Relaxed structures from a DFT study of a free-standing (-101) film of 8 cation layers cut from monoclinic (P21/c) HfO2; at +1.5% biaxial strain, bare

They can include metastable forms, forms that only their symmetry keeps from distorting, and reference structures, such as a clean host or a free molecule. Many lattices were held, and may come from another functional. Learned potentials proposed many of the starting structures, and made any amorphous part.

A bulk crystal (HfO2), relaxed in r2SCAN+rVV10 with the lattice of the film's plane held:
{"group": "P2_1/c", "cell": {"a": 5.052, "b": 5.261, "c": 5.246, "beta": 97.48}, "sites": [["Hf", "4e", 0.2764, 0.0407, 0.2098], ["O", "4e", 0.0779, 0.154, 0.8354], ["O", "4e", 0.4467, 0.7398, 0.9805]]}

A film (16 Hf and 32 O atoms), relaxed in r2SCAN+rVV10:
48
Lattice="5.2606 0 0 0 6.7932 0 0 0 28.7" pbc="T T F"
O 2.713 4.493 6.98
O 1.347 0.831 7.543
O 3.828 1.139 7.847
Hf 2.441 2.716 7.881
Hf 2.646 6.189 8.011
O 0.557 2.973 8.581
Hf 0.108 0.931 9.269
O 1.19 5.736 9.391
O 3.134 3.48 9.514
O 3.969 6.053 9.609
Hf 5.048 4.185 9.991
O 1.973 1.113 10.346
O 4.733 2.103 10.807
Hf 2.407 5.989 11.277
O 1.339 4.034 11.388
Hf 2.855 2.481 11.629
O 3.886 4.501 11.741
O 0.74 6.237 12.39
O 3.349 0.492 12.478
O 1.293 2.259 13.234
Hf 0.201 4.222 13.204
O 4.002 2.705 13.538
Hf 5.065 0.776 13.638
O 1.901 4.474 14.305
O 4.533 5.574 14.394
Hf 2.435 2.477 15.061
O 1.372 0.548 15.16
O 3.922 0.994 15.465
Hf 2.832 5.825 15.495
O 0.719 2.761 16.221
O 3.372 3.809 16.308
O 1.256 5.545 16.958
Hf 0.225 0.772 17.07
O 3.969 6.013 17.311
Hf 5.038 4.058 17.422
O 2.102 1.15 17.895
O 4.603 2.142 18.352
Hf 2.417 5.864 18.709
O 1.339 3.993 19.09
O 0.502 6.566 19.185
O 3.821 4.311 19.308
Hf 2.739 2.323 19.43
O 3.188 0.281 20.119
Hf 0.017 3.859 20.688
Hf 5.072 0.539 20.819
O 1.198 2.115 20.852
O 3.978 2.424 21.156
O 0.084 5.555 21.72
